Relaxed point defects in Ni3GeSi5 (Imm2)

Each is one defect in a periodic cell, named by the atoms that it adds and removes. Nearby atoms may have rearranged, and its site needn't be the most stable one. Unless it was free, the lattice is the bulk crystal's, which may come from another functional.

One interstitial H atom (Ge5HNi15Si25), relaxed in r2SCAN with the lattice free:
46
Lattice="5.7113 -5.7801 -2.7485 -7.6346 0.0056 -5.5502 26.6923 -0.0044 5.5905" pbc="T T T"
Si -1.918 -3.86 -6.982
Si -0.036 -5.762 -6.936
Ni -0.025 -3.813 -5.603
Ni 3.761 -3.821 -5.575
Si 1.87 -3.837 -4.2
Si 5.685 -3.843 -4.151
Si 9.51 -3.836 -4.173
Si -0.021 -1.967 -4.169
Si 3.798 -1.927 -4.199
Si -1.953 -0.019 -4.154
H 13.299 -4.32 -2.943
Ni 1.897 -1.982 -2.829
Ni 5.704 -1.976 -2.83
Ni 9.508 -1.975 -2.821
Si 20.961 -3.876 -1.455
Si 9.514 -3.858 -1.422
Si 17.126 -3.872 -1.403
Si 3.808 -1.955 -1.433
Si 7.604 -1.962 -1.416
Si 11.406 -1.961 -1.411
Si 15.216 -1.983 -1.395
Ge -1.923 -0.016 -1.444
Ge 1.897 -0.024 -1.425
Ge 5.715 -0.015 -1.431
Ge 9.512 -0.017 -1.417
Si 13.327 -3.818 -1.246
Ni 19.031 -3.836 -0.064
Ni 15.246 -3.845 -0.006
Ni 22.876 -3.83 -0.045
Ni 3.794 -0.006 0.017
Ni 11.434 -0.01 0.026
Ni 15.234 -0.028 0.03
Ni 19.039 -0.018 0.04
Ni 7.611 -0.092 0.102
Si 20.947 -3.622 1.121
Ge 26.677 -5.779 1.39
Si 24.759 -3.842 1.389
Si 15.245 -1.944 1.363
Si 19.031 -1.924 1.366
Si 22.879 -1.92 1.376
Si 9.537 -0.03 1.401
Si 13.326 -0.03 1.38
Si 17.135 -0.019 1.392
Ni 20.95 -1.923 2.741
Ni 24.753 -1.99 2.761
Si 26.662 -1.97 4.144
